Relaxed crystal structures

NbSe2 (P63/mmc), relaxed in r2SCAN+rVV10:
{"group": "P6_3/mmc", "cell": {"a": 3.472, "c": 12.994}, "sites": [["Nb", "2c", "1/3", "2/3", 0.25], ["Se", "4f", "1/3", "2/3", 0.6216]]}

VS2 (P63/mmc), relaxed in r2SCAN+rVV10:
{"group": "P6_3/mmc", "cell": {"a": 3.174, "c": 12.196}, "sites": [["V", "2c", "1/3", "2/3", 0.25], ["S", "4f", "1/3", "2/3", 0.6286]]}

VSe2 (P63/mmc), relaxed in r2SCAN+rVV10:
{"group": "P6_3/mmc", "cell": {"a": 3.334, "c": 12.845}, "sites": [["V", "2c", "1/3", "2/3", 0.25], ["Se", "4f", "1/3", "2/3", 0.6268]]}

TaSe2 (P63/mmc), relaxed in r2SCAN+rVV10:
{"group": "P6_3/mmc", "cell": {"a": 3.45, "c": 13.072}, "sites": [["Ta", "2c", "1/3", "2/3", 0.25], ["Se", "4f", "1/3", "2/3", 0.6224]]}

NbTe2 (P63/mmc), relaxed in r2SCAN+rVV10:
{"group": "P6_3/mmc", "cell": {"a": 3.702, "c": 14.075}, "sites": [["Nb", "2c", "1/3", "2/3", 0.25], ["Te", "4f", "1/3", "2/3", 0.6204]]}

NbTe2 (P-3m1), relaxed in r2SCAN+rVV10:
{"group": "P-3m1", "cell": {"a": 3.696, "c": 6.895}, "sites": [["Nb", "1a", 0, 0, 0], ["Te", "2d", "1/3", "2/3", 0.263]]}
